Relaxed structures: P42/nmc Nb4O5(100) on P63/mmc Ru(0001)

2 cells of Nb4O5(100) on 10 of Ru(0001), with [001] along [1-100]; the film is strained by +1.6% and −2.6% in the plane and +0.7% along its normal. The learned potential PET-MAD placed the film on the substrate, for up to three pairs of terminations. DFT then relaxed up to 6 Å on each side of the interface, with the rest of the substrate held and the rest of the film rigid, and the same atoms of each slab alone.

The interface (32 Nb, 40 O and 60 Ru atoms), relaxed in r2SCAN+rVV10:
132
Lattice="0 4.6751 0 -13.4958 0 0 0 0 38.4" pbc="T T F"
Ru -10.796 1.557 6.949
Ru -8.097 1.557 6.949
Ru -5.397 1.557 6.949
Ru -2.698 1.557 6.949
Ru 0.001 1.557 6.949
Ru -12.145 3.895 6.949
Ru -9.446 3.895 6.949
Ru -6.747 3.895 6.949
Ru -4.048 3.895 6.949
Ru -1.349 3.895 6.949
Ru -12.146 0.779 9.001
Ru -9.447 0.779 9.001
Ru -6.748 0.779 9.001
Ru -4.049 0.779 9.001
Ru -1.349 0.779 9.001
Ru -10.796 3.117 9.001
Ru -8.097 3.117 9.001
Ru -5.398 3.117 9.001
Ru -2.699 3.117 9.001
Ru 0 3.117 9.001
Ru -10.797 1.557 11.152
Ru -8.098 1.557 11.152
Ru -5.399 1.557 11.152
Ru -2.7 1.557 11.152
Ru -0.001 1.557 11.152
Ru -12.147 3.895 11.152
Ru -9.448 3.895 11.152
Ru -6.749 3.895 11.152
Ru -4.049 3.895 11.152
Ru -1.35 3.895 11.152
Ru -12.161 0.772 13.288
Ru -9.447 0.757 13.29
Ru -6.729 0.772 13.283
Ru -4.043 0.779 13.296
Ru -1.353 0.78 13.298
Ru -10.802 3.105 13.301
Ru -8.091 3.104 13.299
Ru -5.394 3.114 13.307
Ru -2.699 3.125 13.33
Ru -0.001 3.119 13.309
Ru -8.095 1.51 15.35
Ru -10.798 1.515 15.355
Ru -5.38 1.543 15.411
Ru -2.699 1.559 15.385
Ru -0.011 1.551 15.403
Ru -12.14 3.88 15.441
Ru -9.444 3.872 15.399
Ru -6.743 3.878 15.427
Ru -4.04 3.91 15.476
Ru -1.353 3.91 15.476
Ru -12.118 0.796 17.461
Ru -6.779 0.776 17.457
Ru -1.359 0.914 17.544
Ru -10.711 2.972 17.497
Ru -8.137 2.978 17.463
Ru -9.435 0.774 17.641
Ru -4.024 0.903 17.561
Ru -13.371 3.041 17.554
Ru -5.519 3.029 17.552
Ru -2.704 3.094 17.649
Nb -1.237 4.171 19.545
Nb -11.04 4.246 19.563
Nb -8.004 4.227 19.569
Nb -4.249 4.162 19.561
O -12.91 3.305 19.712
O -6.088 3.323 19.714
Nb -2.746 1.863 20.826
Nb -9.498 1.958 20.767
O -7.561 1.002 20.946
O -11.429 1.009 20.956
O -4.662 0.952 20.962
O -0.834 0.951 20.964
O -10.96 3.273 21.5
O -8.044 3.27 21.504
Nb -12.893 2.313 21.582
Nb -6.104 2.312 21.571
O -4.159 3.235 21.558
O -1.334 3.236 21.555
O -2.748 1.02 22.796
O -9.495 1.053 22.773
Nb -11.477 0.029 22.884
Nb -7.516 0.029 22.881
Nb -4.732 0.008 22.893
Nb -0.764 0.006 22.893
Nb -12.869 2.362 24.289
Nb -6.124 2.362 24.287
O -10.94 3.319 24.322
O -8.053 3.322 24.323
O -4.195 3.314 24.333
O -1.304 3.317 24.336
O -11.43 0.987 24.81
O -7.56 0.988 24.808
O -4.682 0.987 24.81
O -0.812 0.988 24.808
Nb -9.494 1.931 24.863
Nb -2.746 1.931 24.863
O -12.874 3.333 26.235
O -6.126 3.333 26.235
Nb -10.883 4.257 26.234
Nb -8.12 4.27 26.235
Nb -4.135 4.257 26.234
Nb -1.373 4.27 26.235
Nb -9.499 1.952 27.543
Nb -2.751 1.952 27.543
O -11.417 0.973 27.673
O -7.581 0.975 27.673
O -4.669 0.973 27.673
O -0.833 0.975 27.673
O -10.961 3.306 28.14
O -8.042 3.311 28.14
O -4.213 3.306 28.14
O -1.294 3.311 28.14
Nb -12.873 2.343 28.222
Nb -6.125 2.343 28.222
O -9.498 0.924 29.506
O -2.75 0.924 29.506
Nb -11.507 4.672 29.613
Nb -7.488 4.672 29.613
Nb -4.759 4.672 29.613
Nb -0.74 4.672 29.613
Nb -12.868 2.317 30.857
Nb -6.12 2.317 30.857
O -10.875 3.323 30.945
O -8.114 3.321 30.948
O -4.127 3.323 30.945
O -1.366 3.321 30.948
Nb -9.496 1.909 31.14
Nb -2.748 1.909 31.14
O -7.691 1.048 31.46
O -0.943 1.048 31.46
O -11.304 1.051 31.459
O -4.556 1.051 31.459

The strained slab of P42/nmc Nb4O5(100) alone (32 Nb and 40 O atoms), relaxed in r2SCAN+rVV10:
72
Lattice="0 4.6751 0 -13.4958 0 0 0 0 25.92" pbc="T T F"
O -12.854 4.105 6.494
O -6.076 4.1 6.496
Nb -11.282 4.04 7.629
Nb -7.636 4.038 7.644
Nb -4.492 4.042 7.633
Nb -0.935 4.044 7.637
Nb -9.482 1.871 8.736
Nb -2.726 1.881 8.732
O -11.384 0.891 8.915
O -7.571 0.907 8.892
O -4.625 0.895 8.912
O -0.821 0.901 8.904
Nb -12.847 2.314 9.49
Nb -6.092 2.312 9.491
O -10.896 3.212 9.474
O -8.047 3.207 9.471
O -4.144 3.213 9.477
O -1.301 3.211 9.475
O -9.472 0.965 10.737
O -2.724 0.955 10.754
Nb -11.465 4.659 10.844
Nb -7.481 4.657 10.837
Nb -4.71 4.662 10.845
Nb -0.738 4.66 10.842
Nb -12.847 2.338 12.199
Nb -6.1 2.338 12.198
O -10.923 3.268 12.248
O -8.023 3.273 12.247
O -4.176 3.268 12.248
O -1.275 3.272 12.249
O -11.406 0.948 12.737
O -7.537 0.949 12.735
O -4.659 0.948 12.737
O -0.789 0.949 12.735
Nb -9.47 1.892 12.79
Nb -2.722 1.892 12.79
O -12.851 3.294 14.162
O -6.103 3.294 14.162
Nb -10.859 4.218 14.16
Nb -8.097 4.231 14.162
Nb -4.111 4.218 14.16
Nb -1.349 4.231 14.162
Nb -9.475 1.913 15.47
Nb -2.727 1.913 15.47
O -11.393 0.933 15.599
O -7.557 0.936 15.6
O -4.645 0.933 15.599
O -0.809 0.936 15.6
Nb -12.849 2.304 16.149
Nb -6.101 2.304 16.149
O -10.937 3.267 16.067
O -8.019 3.272 16.067
O -4.189 3.267 16.067
O -1.271 3.272 16.067
O -9.474 0.885 17.433
O -2.726 0.885 17.433
Nb -11.483 4.633 17.54
Nb -7.464 4.633 17.54
Nb -4.735 4.633 17.54
Nb -0.716 4.633 17.54
Nb -12.845 2.278 18.784
Nb -6.097 2.278 18.784
O -10.851 3.284 18.872
O -8.091 3.282 18.875
O -4.103 3.284 18.872
O -1.343 3.282 18.875
Nb -9.473 1.869 19.067
Nb -2.725 1.869 19.067
O -11.28 1.012 19.386
O -7.667 1.009 19.387
O -4.532 1.012 19.386
O -0.919 1.009 19.387

The interface (32 Nb, 40 O and 60 Ru atoms), relaxed in r2SCAN+rVV10:
132
Lattice="0 4.6751 0 -13.4958 0 0 0 0 38.4" pbc="T T F"
Ru -10.796 1.557 6.645
Ru -8.097 1.557 6.645
Ru -5.397 1.557 6.645
Ru -2.698 1.557 6.645
Ru 0.001 1.557 6.645
Ru -12.145 3.895 6.645
Ru -9.446 3.895 6.645
Ru -6.747 3.895 6.645
Ru -4.048 3.895 6.645
Ru -1.349 3.895 6.645
Ru -12.146 0.779 8.697
Ru -9.447 0.779 8.697
Ru -6.748 0.779 8.697
Ru -4.049 0.779 8.697
Ru -1.349 0.779 8.697
Ru -10.796 3.117 8.697
Ru -8.097 3.117 8.697
Ru -5.398 3.117 8.697
Ru -2.699 3.117 8.697
Ru 0 3.117 8.697
Ru -10.797 1.557 10.848
Ru -8.098 1.557 10.848
Ru -5.399 1.557 10.848
Ru -2.7 1.557 10.848
Ru -0.001 1.557 10.848
Ru -12.147 3.895 10.848
Ru -9.448 3.895 10.848
Ru -6.749 3.895 10.848
Ru -4.049 3.895 10.848
Ru -1.35 3.895 10.848
Ru -12.146 0.781 12.987
Ru -9.448 0.781 12.981
Ru -6.749 0.781 12.987
Ru -4.057 0.782 13.002
Ru -1.343 0.782 13.002
Ru -13.493 3.117 13.003
Ru -10.803 3.121 13.008
Ru -8.092 3.121 13.008
Ru -5.402 3.117 13.003
Ru -2.7 3.116 13.005
Ru -2.7 1.524 15.096
Ru -10.79 1.559 15.102
Ru -8.105 1.559 15.102
Ru -5.4 1.561 15.122
Ru 0.001 1.561 15.122
Ru -12.151 3.901 15.146
Ru -9.448 3.902 15.13
Ru -6.744 3.901 15.146
Ru -4.066 3.899 15.127
Ru -1.333 3.899 15.127
Ru -12.158 0.787 17.147
Ru -6.737 0.787 17.147
Ru -2.7 3.123 17.104
Ru -9.447 0.828 17.166
Ru -4.042 0.809 17.233
Ru -1.357 0.81 17.233
Ru -5.35 3.087 17.218
Ru -0.049 3.087 17.218
Ru -10.885 3.057 17.252
Ru -8.01 3.057 17.252
O -11.252 3.104 19.342
O -7.642 3.104 19.342
O -4.732 3.11 19.304
O -0.666 3.111 19.303
Nb -9.447 4.077 19.3
Nb -2.699 4.066 19.38
O -4.156 0.751 19.66
O -1.242 0.75 19.66
Nb -12.764 4.53 19.797
Nb -6.129 4.53 19.797
O -10.854 0.722 19.947
O -8.039 0.722 19.948
Nb -4.74 2.094 21.108
Nb -0.657 2.094 21.107
O -2.699 3.031 21.099
Nb -11.406 2.124 21.183
Nb -7.487 2.123 21.183
O -9.447 3.103 21.234
Nb -12.837 4.448 22.538
Nb -6.056 4.448 22.538
O -10.905 0.728 22.624
O -7.988 0.731 22.626
O -4.129 0.718 22.574
O -1.268 0.721 22.576
O -0.788 3.057 23.05
O -11.381 3.082 23.108
O -7.511 3.086 23.105
O -4.609 3.054 23.053
Nb -2.698 4.017 23.148
Nb -9.446 4.043 23.169
O -12.82 0.747 24.504
O -6.072 0.747 24.504
Nb -10.829 1.67 24.503
Nb -8.067 1.683 24.504
Nb -4.081 1.67 24.503
Nb -1.319 1.683 24.504
O -11.375 3.076 25.928
O -7.506 3.077 25.928
O -4.627 3.076 25.928
O -0.758 3.077 25.928
Nb -9.443 4.019 25.872
Nb -2.695 4.019 25.872
O -10.887 0.731 26.415
O -8.003 0.733 26.41
O -4.139 0.731 26.415
O -1.255 0.733 26.41
Nb -12.816 4.461 26.473
Nb -6.068 4.461 26.473
Nb -11.433 2.129 27.819
Nb -7.454 2.128 27.816
Nb -4.685 2.129 27.819
Nb -0.707 2.128 27.816
O -9.447 3.16 27.931
O -2.699 3.16 27.931
Nb -12.819 4.452 29.116
Nb -6.071 4.452 29.116
O -10.876 0.667 29.213
O -8.019 0.662 29.195
O -4.128 0.667 29.213
O -1.271 0.662 29.195
O -11.384 3.04 29.774
O -7.506 3.043 29.77
O -4.637 3.04 29.774
O -0.758 3.043 29.77
Nb -9.447 3.936 29.929
Nb -2.7 3.936 29.929
Nb -7.875 1.547 31.035
Nb -1.127 1.547 31.035
Nb -10.939 1.559 31.05
Nb -4.191 1.559 31.05
O -12.789 1.455 31.815
O -6.041 1.455 31.815

The strained slab of P42/nmc Nb4O5(100) alone (32 Nb and 40 O atoms), relaxed in r2SCAN+rVV10:
72
Lattice="0 4.6751 0 -13.4958 0 0 0 0 25.6" pbc="T T F"
O -11.222 3.094 6.46
O -7.671 3.094 6.458
O -4.474 3.094 6.46
O -0.923 3.095 6.459
Nb -9.446 3.938 6.813
Nb -2.698 3.939 6.813
O -10.816 0.674 7.107
O -8.077 0.674 7.107
O -4.069 0.673 7.107
O -1.329 0.673 7.107
Nb -12.82 4.396 7.101
Nb -6.073 4.396 7.101
Nb -11.475 2.075 8.372
Nb -7.417 2.075 8.372
Nb -4.727 2.075 8.372
Nb -0.669 2.075 8.371
O -9.446 3.081 8.469
O -2.698 3.081 8.469
Nb -12.82 4.43 9.756
Nb -6.072 4.43 9.756
O -10.91 0.724 9.854
O -7.982 0.727 9.856
O -4.162 0.724 9.854
O -1.234 0.727 9.856
O -11.366 3.062 10.317
O -7.525 3.066 10.314
O -4.618 3.062 10.317
O -0.777 3.066 10.314
Nb -9.445 4.053 10.452
Nb -2.697 4.053 10.452
O -12.819 0.757 11.759
O -6.072 0.757 11.759
Nb -10.828 1.68 11.758
Nb -8.066 1.694 11.759
Nb -4.08 1.68 11.758
Nb -1.318 1.694 11.759
Nb -9.442 4.029 13.127
Nb -2.694 4.029 13.127
O -11.374 3.086 13.183
O -7.505 3.087 13.183
O -4.626 3.086 13.183
O -0.757 3.087 13.183
O -10.886 0.741 13.67
O -8.002 0.744 13.665
O -4.138 0.741 13.67
O -1.254 0.744 13.665
Nb -12.815 4.471 13.727
Nb -6.067 4.471 13.727
Nb -11.432 2.139 15.073
Nb -7.454 2.138 15.07
Nb -4.684 2.139 15.073
Nb -0.706 2.138 15.07
O -9.446 3.171 15.186
O -2.698 3.171 15.186
O -8.018 0.673 16.45
O -1.27 0.673 16.45
Nb -12.818 4.462 16.371
Nb -6.07 4.462 16.371
O -10.875 0.677 16.467
O -4.127 0.677 16.467
O -11.384 3.05 17.029
O -7.505 3.053 17.025
O -4.636 3.05 17.029
O -0.757 3.053 17.025
Nb -9.447 3.946 17.184
Nb -2.699 3.946 17.184
Nb -10.938 1.569 18.305
Nb -7.875 1.557 18.29
Nb -4.19 1.569 18.305
Nb -1.127 1.557 18.29
O -12.788 1.465 19.07
O -6.04 1.465 19.07
